Relaxed crystal structures

Y4Ni3Rh (Pmm2), relaxed in r2SCAN:
{"group": "Pmm2", "cell": {"a": 3.84, "b": 4.063, "c": 10.466}, "sites": [["Y", "1a", 0, 0, 0], ["Y", "1b", 0, 0.5, 0.2815], ["Y", "1c", 0.5, 0, 0.5007], ["Y", "1d", 0.5, 0.5, 0.7809], ["Ni", "1a", 0, 0, 0.7058], ["Ni", "1b", 0, 0.5, 0.5753], ["Ni", "1c", 0.5, 0, 0.2196], ["Rh", "1d", 0.5, 0.5, 0.063]]}

Ca2Ni2Rh (Immm), relaxed in r2SCAN:
{"group": "Immm", "cell": {"a": 4.298, "b": 4.857, "c": 8.779}, "sites": [["Ca", "4i", 0, 0, 0.3034], ["Ni", "4g", 0, 0.2515, 0], ["Rh", "2b", 0, 0.5, 0.5]]}

NiRhBe2 (Fm-3m), relaxed in r2SCAN:
{"group": "Fm-3m", "cell": {"a": 5.359}, "sites": [["Ni", "4a", 0, 0, 0], ["Rh", "4b", 0.5, 0.5, 0.5], ["Be", "8c", 0.25, 0.25, 0.25]]}

Nd2Ni2Rh (Cmce), relaxed in r2SCAN:
{"group": "Cmce", "cell": {"a": 4.956, "b": 9.651, "c": 7.974}, "sites": [["Nd", "8f", 0, 0.1541, 0.4053], ["Ni", "8e", 0.25, 0.401, 0.25], ["Rh", "4a", 0, 0, 0]]}

Sm4Ni3Rh (Pmm2), relaxed in r2SCAN:
{"group": "Pmm2", "cell": {"a": 3.807, "b": 4.258, "c": 10.435}, "sites": [["Sm", "1a", 0, 0, 0], ["Sm", "1b", 0, 0.5, 0.2776], ["Sm", "1c", 0.5, 0, 0.5012], ["Sm", "1d", 0.5, 0.5, 0.7766], ["Ni", "1a", 0, 0, 0.7052], ["Ni", "1b", 0, 0.5, 0.5714], ["Ni", "1c", 0.5, 0, 0.2197], ["Rh", "1d", 0.5, 0.5, 0.0572]]}

LaNi3Rh2 (Cmmm), relaxed in r2SCAN:
{"group": "Cmmm", "cell": {"a": 5.307, "b": 8.652, "c": 3.985}, "sites": [["La", "2a", 0, 0, 0], ["Ni", "2c", 0.5, 0, 0.5], ["Ni", "4i", 0, 0.3448, 0], ["Rh", "4f", 0.25, 0.25, 0.5]]}

Y6Ni2Rh (Immm), relaxed in r2SCAN:
{"group": "Immm", "cell": {"a": 9.505, "b": 9.539, "c": 9.461}, "sites": [["Y", "8l", 0, 0.3167, 0.26], ["Y", "8m", 0.1878, 0, 0.171], ["Y", "8n", 0.2606, 0.3264, 0], ["Ni", "4g", 0, 0.1648, 0], ["Ni", "4i", 0, 0, 0.383], ["Rh", "2b", 0, 0.5, 0.5], ["Rh", "2d", 0.5, 0, 0.5]]}

Hf4NiRh (F-43m), relaxed in r2SCAN:
{"group": "F-43m", "cell": {"a": 12.128}, "sites": [["Hf", "16e", 0.1098, 0.1098, 0.1098], ["Hf", "24f", 0.3136, 0, 0], ["Hf", "24g", 0.5551, 0.25, 0.25], ["Ni", "16e", 0.8958, 0.8958, 0.8958], ["Rh", "16e", 0.3342, 0.3342, 0.3342]]}

Tb4Ni3Rh (Pmm2), relaxed in r2SCAN:
{"group": "Pmm2", "cell": {"a": 3.755, "b": 4.161, "c": 10.333}, "sites": [["Tb", "1a", 0, 0, 0], ["Tb", "1b", 0, 0.5, 0.2803], ["Tb", "1c", 0.5, 0, 0.502], ["Tb", "1d", 0.5, 0.5, 0.7785], ["Ni", "1a", 0, 0, 0.7073], ["Ni", "1b", 0, 0.5, 0.5722], ["Ni", "1c", 0.5, 0, 0.2211], ["Rh", "1d", 0.5, 0.5, 0.059]]}
